Relaxed surfaces of AgCdInSe3 (C2221)

Miller indices refer to the conventional cell with roughly a = 17.9 Å, b = 6.1 Å, c = 6.1 Å. A slab's termination, or an adsorbate's site, needn't be the most stable one. Unless it was free, the lattice is the bulk crystal's, which may come from another functional.

A (110) slab (4 Ag, 4 Cd, 4 In and 12 Se atoms), relaxed in r2SCAN+rVV10:
24
Lattice="6.081 0 0 0 9.4478 0 0 0 27.0068" pbc="T T F"
Se 4.288 4.951 8.128
Ag 6.073 6.604 8.497
Se 1.741 8.194 9.204
Cd 5.721 3.496 9.749
Se 4.582 1.166 9.948
In 3.071 6.14 10.096
In 0.041 8.873 11.096
Se 1.696 4.16 11.161
Cd 3.11 2.009 11.947
Se 4.641 6.931 12.035
Se 1.462 0.313 13.079
Ag 0.06 4.998 13.061
Se 4.503 3.13 13.928
Ag 3.101 7.893 13.946
Se 1.601 5.96 14.972
Cd 0.069 1.434 15.06
Se 4.736 8.731 15.846
In 3.082 4.018 15.911
In 0.03 6.751 16.911
Se 1.542 2.277 17.059
Cd 2.681 9.395 17.258
Se 4.781 4.697 17.802
Ag 3.032 6.286 18.509
Se 1.248 7.94 18.879

A (010) slab (8 Ag, 8 Cd, 8 In and 24 Se atoms), relaxed in r2SCAN+rVV10:
48
Lattice="6.081 0 0 0 17.8668 0 0 0 29.7745" pbc="T T F"
Ag 0.006 7.407 8.538
Se 4.767 11.913 8.586
Se 4.288 5.731 8.743
Se 1.778 9.125 8.676
In 6.051 10.371 10.115
In 3.057 7.482 10.224
Cd 3.262 12.534 10.458
Cd 5.714 4.896 10.748
Ag 0.002 16.358 11.534
Se 4.549 2.772 11.705
Se 1.738 0.223 11.801
Se 4.671 8.848 11.768
Se 4.21 14.776 11.816
Se 1.665 5.995 11.895
Se 1.274 11.852 11.895
Ag 3.076 10.402 13.104
In 0.022 1.509 13.336
Cd 3.096 4.238 13.33
Cd 5.987 13.586 13.408
In 2.987 16.466 13.417
Ag 0.092 7.443 13.467
Se 4.486 5.954 14.837
Se 4.553 11.83 14.82
Se 1.445 2.979 14.937
Se 1.639 8.997 14.904
Se 4.679 17.803 14.87
Se 1.513 14.97 14.954
Ag 3.133 1.49 16.307
Cd 0.056 4.696 16.445
In 3.062 7.425 16.438
In 6.027 10.335 16.358
Cd 2.946 13.214 16.366
Ag 0.036 16.398 16.67
Se 4.705 2.939 17.88
Se 4.315 14.949 17.88
Se 1.63 0.085 18.006
Se 4.779 8.71 17.973
Se 1.17 12.024 17.959
Se 1.508 6.161 18.07
Ag 3.043 10.442 18.24
Cd 2.673 4.037 19.026
Cd 0.222 14.266 19.316
In 0.016 1.451 19.55
In 3.01 16.429 19.659
Se 1.248 3.202 21.032
Se 4.819 17.675 21.099
Ag 3.046 1.527 21.236
Se 1.726 14.887 21.188

A (310) slab (6 Ag, 6 Cd, 6 In and 18 Se atoms), relaxed in r2SCAN+rVV10:
36
Lattice="6.081 0 0 0 12.8413 0 0 0 25.1399" pbc="T T F"
Se 4.624 7.316 6.683
Se 4.442 2.908 7.108
Se 4.631 11.503 7.191
Ag 5.562 5.174 7.761
In 5.714 9.252 7.795
Cd 5.769 0.892 7.995
Ag 3.47 7.149 8.993
In 3.12 3.057 9.287
Se 1.608 5.174 9.323
Cd 3.023 11.45 9.288
Se 1.617 9.209 9.415
Se 1.698 0.86 9.6
Se 4.681 7.17 11.368
Se 4.607 2.967 11.451
In 0.109 5.039 11.452
Se 4.554 11.404 11.503
Ag 6.01 0.743 11.606
Cd 0.125 9.336 11.638
Ag 2.97 2.851 13.534
Cd 3.166 7.099 13.502
Se 1.514 5.031 13.637
Se 1.567 0.627 13.689
In 3.15 11.397 13.688
Se 1.641 9.265 13.772
Se 4.739 2.734 15.54
Se 4.658 7.226 15.725
Se 4.649 11.261 15.817
In 0.08 0.537 15.853
Cd 6.063 4.985 15.852
Ag 0.429 9.286 16.147
Cd 2.728 2.702 17.145
In 2.673 7.183 17.345
Ag 2.522 11.261 17.379
Se 1.59 4.932 17.949
Se 1.402 0.686 18.032
Se 1.584 9.12 18.457

A (011) slab (10 Ag, 10 Cd, 10 In and 30 Se atoms), relaxed in r2SCAN+rVV10:
60
Lattice="8.6486 0 0 0 17.8668 0 0 0 23.1255" pbc="T T F"
Se 4.179 3.003 6.685
Se 8.627 8.945 6.671
Se 8.441 14.903 7.091
Se 4.25 14.957 7.163
Se 8.571 2.916 7.309
Se 4.239 8.852 7.266
Cd 6.232 4.042 7.757
Cd 2.204 4.155 7.803
In 1.972 9.942 7.788
Ag 6.593 9.946 7.836
Ag 1.981 15.98 7.886
In 6.378 16.097 7.921
Ag 8.536 7.908 9.046
Ag 4.16 1.97 9.056
Cd 4.18 13.472 9.318
Cd 8.55 13.51 9.317
Se 6.495 6.088 9.362
Se 2.02 6.165 9.449
In 4.294 7.454 9.44
Se 2.022 11.923 9.411
Se 6.378 11.97 9.449
Se 2.122 0.175 9.465
Se 6.274 0.242 9.494
In 8.559 1.528 9.486
Se 4.221 3.052 11.494
Se 8.472 8.931 11.51
Se 8.508 3.052 11.632
Cd 2.041 4.574 11.563
Cd 6.365 4.627 11.563
Se 4.258 8.931 11.615
Ag 2.041 10.37 11.563
In 6.365 10.483 11.563
Se 4.147 14.96 11.558
Se 8.583 14.96 11.568
Ag 6.365 16.412 11.563
In 2.041 16.502 11.563
Se 6.456 0.242 13.631
In 4.171 1.528 13.639
Se 1.959 0.175 13.66
Se 2.061 6.165 13.677
In 8.436 7.454 13.685
Se 2.059 11.923 13.715
Se 6.352 11.97 13.677
Se 6.235 6.088 13.763
Cd 4.179 13.51 13.809
Cd 8.55 13.472 13.807
Ag 8.57 1.97 14.07
Ag 4.194 7.908 14.079
Ag 2.1 15.98 15.24
In 6.352 16.097 15.205
Cd 1.877 4.155 15.322
In 2.109 9.942 15.337
Ag 6.137 9.946 15.289
Cd 6.498 4.042 15.368
Se 4.158 2.916 15.817
Se 8.491 8.852 15.86
Se 4.289 14.903 16.035
Se 8.48 14.957 15.963
Se 8.551 3.003 16.441
Se 4.103 8.945 16.455
